Relaxed surfaces of KYZnTe3 (Cmcm)

Miller indices refer to the conventional cell with roughly a = 4.3 Å, b = 15.6 Å, c = 11.4 Å. A slab's termination, or an adsorbate's site, needn't be the most stable one. Unless it was free, the lattice is the bulk crystal's, which may come from another functional.

A (010) slab (4 K, 12 Te, 4 Y and 4 Zn atoms), relaxed in r2SCAN+rVV10:
24
Lattice="4.3574 0 0 0 11.6021 0 0 0 30.9099" pbc="T T F"
K 0 8.702 8.188
Te 2.179 6.495 9.585
Te 2.179 10.908 9.585
Te 0 2.901 10.48
Zn 2.179 8.702 11.054
Y 0 0.068 11.643
Y 0 5.733 11.643
Zn 2.179 2.901 12.112
Te 0 8.702 12.666
Te 2.179 0.736 13.668
Te 2.179 5.065 13.668
K 0 2.901 15.46
K 2.179 8.702 15.45
Te 0 6.537 17.242
Te 0 10.866 17.242
Te 2.179 2.901 18.244
Zn 0 8.702 18.798
Y 2.179 5.869 19.267
Y 2.179 11.534 19.267
Zn 0 2.901 19.856
Te 2.179 8.702 20.43
Te 0 0.694 21.325
Te 0 5.107 21.325
K 2.179 2.901 22.722

A (130) slab (8 K, 24 Te, 8 Y and 8 Zn atoms), relaxed in r2SCAN+rVV10:
48
Lattice="10.0925 0 0 0 11.6021 0 0 0 28.0986" pbc="T T F"
K 0.015 8.702 8.276
Zn 6.253 8.702 8.284
Te 7.369 6.457 8.506
Te 3.609 8.702 8.477
Te 7.369 10.946 8.506
Te 1.608 0.671 9.4
Te 1.608 5.13 9.4
Y 4.58 5.838 9.385
Y 4.58 11.565 9.385
Te 5.26 2.901 9.594
K 8.852 2.901 9.654
Zn 2.68 2.901 10.293
Zn 3.472 8.702 11.183
K 7.441 8.702 11.577
Te 0.83 8.702 11.732
Te 4.627 6.566 12.242
Te 4.627 10.837 12.242
Y 1.615 0.017 12.412
Y 1.615 5.784 12.412
Te 8.759 0.725 12.685
Te 8.759 5.076 12.685
K 5.967 2.901 13.017
Te 2.451 2.901 13.078
Zn 9.886 2.901 13.642
Zn 0.638 8.702 14.457
Te 8.073 8.702 15.021
K 4.557 8.702 15.081
Te 1.765 6.526 15.414
Te 1.765 10.878 15.414
Y 8.909 5.818 15.687
Y 8.909 11.586 15.687
Te 5.897 0.765 15.857
Te 5.897 5.036 15.857
Te 9.694 2.901 16.367
K 3.083 2.901 16.522
Zn 7.051 2.901 16.916
Zn 7.844 8.702 17.805
K 1.672 8.702 18.445
Te 5.264 8.702 18.504
Y 5.944 0.037 18.713
Y 5.944 5.764 18.713
Te 8.916 6.472 18.699
Te 8.916 10.931 18.699
Te 3.155 0.656 19.593
Te 6.915 2.901 19.622
Te 3.155 5.145 19.593
K 0.417 2.901 19.823
Zn 4.271 2.901 19.814

A (041) slab (6 K, 18 Te, 6 Y and 6 Zn atoms), relaxed in r2SCAN+rVV10 with the first 19 atoms held:
36
Lattice="4.3574 0 0 2.1787 24.4454 0 0 0 29.5745" pbc="T T F"
Zn 2.179 12.918 12.14
K 4.357 0.88 12.699
Te 4.357 7.253 13.488
Te 2.179 17.176 13.487
Y 4.357 10.345 13.597
Te 2.179 3.514 13.706
Te 4.357 13.437 13.706
K 4.357 19.81 14.495
Zn 2.179 7.772 15.053
Te 4.357 23.815 15.08
Y 4.357 4.838 15.422
Zn 2.179 1.905 15.79
Te 2.179 10.307 15.764
K 2.179 14.313 16.349
Te 2.179 6.163 17.137
Te 2.179 20.686 17.138
Y 2.179 23.777 17.247
Te 4.357 2.424 17.355
Te 4.357 16.946 17.356
Te 2.179 21.475 7.86
Zn 2.179 23.733 8.983
K 4.357 12.025 9.343
Te 4.357 18.304 9.805
Te 2.179 0.243 10.006
Y 4.357 21.418 9.991
Te 2.179 14.534 10.078
Zn 2.179 18.827 11.346
Te 2.179 10.358 11.451
Y 4.357 16.003 11.735
Te 2.179 21.328 12.204
K 4.357 8.622 17.783
Zn 4.357 21.124 18.723
Y 2.179 18.28 18.837
Te 4.357 23.638 19.47
Te 4.357 19.38 20.775
K 2.179 21.952 21.454

A (011) slab (6 K, 18 Te, 6 Y and 6 Zn atoms), relaxed in r2SCAN+rVV10:
36
Lattice="4.3574 0 0 0 19.2656 0 0 0 30.1436" pbc="T T F"
Zn 0 3.869 8.221
Te 2.179 5.241 8.501
Te 0 1.38 8.696
Te 2.179 10.162 9.759
Y 2.179 2.661 10.436
K 0 7.33 10.467
Y 0 12.226 10.534
Te 2.179 14.257 10.645
K 0 16.881 10.745
Te 2.179 0.049 12.119
Te 0 3.868 12.278
Zn 2.179 10.04 12.376
Zn 0 1.372 13.093
Te 2.179 7.574 13.28
Te 0 11.378 13.412
Te 0 16.354 14.415
K 2.179 13.637 15.001
K 2.179 3.932 15.143
Y 0 8.785 15.072
Y 2.179 18.418 15.072
Te 0 1.216 15.729
Te 0 6.192 16.732
Te 2.179 9.996 16.864
Zn 0 16.198 17.051
Zn 2.179 7.53 17.768
Te 0 13.702 17.866
Te 2.179 17.52 18.024
K 0 0.689 19.399
Te 2.179 3.313 19.498
Y 0 5.344 19.609
K 0 10.24 19.676
Y 2.179 14.909 19.708
Te 2.179 7.407 20.385
Te 0 16.19 21.448
Te 2.179 12.329 21.642
Zn 0 13.701 21.922
